Relaxed surfaces of IrRhSi2 (P21/m)

Miller indices refer to the conventional cell with roughly a = 5.5 Å, b = 3.1 Å, c = 6.3 Å, beta = 90.2°. A slab's termination, or an adsorbate's site, needn't be the most stable one. Unless it was free, the lattice is the bulk crystal's, which may come from another functional.

A (011) slab (6 Ir, 6 Rh and 12 Si atoms), relaxed in r2SCAN:
24
Lattice="5.553 0 0 -0.0163 7.0761 0 0 0 21.7433" pbc="T T F"
Si 3.818 0.799 7.441
Si 4.555 4.377 7.433
Ir 0.034 2.309 7.951
Rh 2.752 5.856 8.001
Rh 2.866 2.855 8.134
Ir 5.47 6.39 8.325
Si 1.106 4.302 8.799
Si 1.725 0.824 8.852
Si 4.529 2.825 10.001
Si 3.769 6.402 10.054
Rh 2.768 4.335 10.77
Ir -0.001 0.805 10.865
Ir 5.538 4.862 10.878
Rh 2.769 1.333 10.973
Si 1.007 2.843 11.743
Si 1.751 6.342 11.689
Si 4.431 1.366 12.945
Si 3.812 4.844 12.892
Ir 0.05 6.354 13.418
Rh 2.671 2.813 13.61
Rh 2.768 6.888 13.742
Ir 5.503 3.359 13.793
Si 0.982 1.291 14.31
Si 1.718 4.869 14.302

A (011) slab with H2O added as an adsorbate (2 H, 12 Ir, 1 O, 12 Rh and 24 Si atoms), relaxed in r2SCAN with the first 24 atoms held:
51
Lattice="5.5367 7.0761 0 -5.5693 7.0761 0 0 0 21.7433" pbc="T T F"
Si -0.999 4.378 6.182
Si -1.751 7.877 6.192
Si 3.802 7.877 6.192
Si -1.016 11.455 6.182
Ir 0.034 2.312 6.699
Ir 0.018 9.388 6.699
Rh -2.802 5.856 6.75
Rh 2.751 5.856 6.75
Rh -2.703 9.932 6.887
Rh 2.85 9.932 6.887
Ir -0.084 6.392 7.072
Ir -0.1 13.468 7.072
Si 1.105 4.304 7.55
Si 1.089 11.38 7.55
Si -3.845 7.901 7.599
Si 1.708 7.901 7.599
Si -1.022 2.826 8.751
Si -1.784 6.402 8.801
Si 3.769 6.402 8.801
Si -1.039 9.902 8.751
Rh -2.786 4.338 9.521
Rh 2.767 4.338 9.521
Ir 0 0.805 9.614
Ir -0.017 7.881 9.614
Ir -0.016 4.869 9.62
Ir -0.032 11.943 9.628
Rh -2.799 8.411 9.724
Rh 2.756 8.412 9.72
Si -3.801 6.348 10.439
Si 1.75 6.348 10.431
Si 1.01 2.848 10.486
Si 0.999 9.919 10.477
Si -1.748 4.857 11.641
Si 3.8 4.868 11.643
Si -1.123 8.454 11.707
Si 4.415 8.462 11.699
Ir 0.042 6.355 12.152
Ir 0.031 13.45 12.164
Rh -2.889 9.91 12.369
Rh 2.649 9.908 12.354
Ir -0.046 3.376 12.53
Rh -2.784 6.907 12.501
Rh 2.761 6.921 12.476
Ir -0.068 10.468 12.503
Si 0.985 1.31 13.055
Si -3.835 4.885 13.058
Si 1.714 4.9 13.058
Si 0.967 8.389 13.115
H -0.143 7.295 14.862
O 0.346 8.14 14.962
H -0.324 8.835 15.097

A (011) slab with NH3 added as an adsorbate (3 H, 12 Ir, 1 N, 12 Rh and 24 Si atoms), relaxed in r2SCAN with the first 24 atoms held:
52
Lattice="5.5367 7.0761 0 -5.5693 7.0761 0 0 0 21.7433" pbc="T T F"
Si -0.999 4.378 6.182
Si -1.751 7.877 6.192
Si 3.802 7.877 6.192
Si -1.016 11.455 6.182
Ir 0.034 2.312 6.699
Ir 0.018 9.388 6.699
Rh -2.802 5.856 6.75
Rh 2.751 5.856 6.75
Rh -2.703 9.932 6.887
Rh 2.85 9.932 6.887
Ir -0.084 6.392 7.072
Ir -0.1 13.468 7.072
Si 1.105 4.304 7.55
Si 1.089 11.38 7.55
Si -3.845 7.901 7.599
Si 1.708 7.901 7.599
Si -1.022 2.826 8.751
Si -1.784 6.402 8.801
Si 3.769 6.402 8.801
Si -1.039 9.902 8.751
Rh -2.786 4.338 9.521
Rh 2.767 4.338 9.521
Ir 0 0.805 9.614
Ir -0.017 7.881 9.614
Ir -0.016 4.87 9.619
Ir -0.032 11.943 9.628
Rh -2.798 8.411 9.724
Rh 2.756 8.409 9.721
Si -3.8 6.35 10.44
Si 1.748 6.346 10.427
Si 1.011 2.848 10.486
Si 0.999 9.917 10.475
Si -1.742 4.858 11.641
Si 3.801 4.872 11.643
Si -1.113 8.455 11.716
Si 4.422 8.466 11.701
Ir 0.05 6.356 12.148
Ir 0.037 13.452 12.168
Rh 2.652 9.91 12.348
Rh -2.885 9.913 12.364
Ir -0.042 3.378 12.534
Rh -2.777 6.909 12.498
Rh 2.769 6.926 12.464
Ir -0.067 10.472 12.493
Si 0.993 1.311 13.052
Si -3.829 4.883 13.059
Si 1.719 4.907 13.064
Si 0.97 8.385 13.135
N 0.543 8.249 15.034
H -0.473 8.221 15.102
H 0.919 7.391 15.431
H 0.888 9.056 15.549
